Computed properties of InScBi (P4/nmm)

This crystal was derived from MgHfBi (P4/nmm; itself a constructed crystal) by replacing Hf by Sc, then replacing Mg by In.

The geometry is from r2SCAN (VASP, 450 eV cutoff) under symmetry constraints. Single-point runs followed with the hybrid HSE06 (VASP). Values from PBEsol (VASP) and the machine-learned potential MACE-MPA-0 follow a separate relaxation.

Computing times, on virtual CPUs of a shared Intel Xeon server
Method | k-points | One run
r2SCAN (VASP) | 9×9×6 | not given
r2SCAN (GPAW) | 9×9×6 | 2.7 min on 8 CPUs
PBEsol (VASP) | 9×9×6 | not given
SCAN (VASP) | 9×9×6 | not given
HSE06 (VASP) | 8×8×6 | not given
MACE-MPA-0 | n/a | under 1 s on 1 CPU
One run is the wall time to compute the 6-atom cell from scratch, at fixed geometry with those k-points, plus any analysis of its bands, orbitals and charges, which differs between methods. HSE06 (VASP) takes its exact exchange from every second k-point along each axis.

HSE06 tends to make a metal's bands too wide and its moments too large, so a GGA is often nearer to measurement. The density of states is a broadened average over interpolated bands, and can be 20% or more from the value at the Fermi level itself.

The crystal is tetragonal (P4/nmm). Its primitive cell in POSCAR format:
InScBi
1.0
4.7719 0 0
0 4.7719 0
0 0 7.0782
In Sc Bi
2 2 2
Direct
0.5 0 0.2846
0 0.5 0.7154
0 0 0
0.5 0.5 0
0.5 0 0.712
0 0.5 0.288

Property | Method and value
Formation energy (eV/atom) | r2SCAN gives −0.397, PBEsol gives −0.363, MACE-MPA-0 gives −0.337
Volume per atom (Å³) | r2SCAN gives 26.86, PBEsol gives 25.88, MACE-MPA-0 gives 27.67
Bulk modulus (GPa) | MACE-MPA-0 gives 37
Density of states at E_F (states/eV per atom) | r2SCAN gives 0.81, HSE06 gives 0.61, PBEsol gives 0.89
Highest phonon at Γ (cm⁻¹) | MACE-MPA-0 gives 172

It has no band gap in r2SCAN, and the states at the Fermi level are mainly Sc d. It has none in HSE06 either. VdW-DF2 in the program VASP disagrees on the volume per atom, giving 30.52 Å³.

At 0 K, vdW-DF2 in the program VASP finds no imaginary vibration at the zone centre.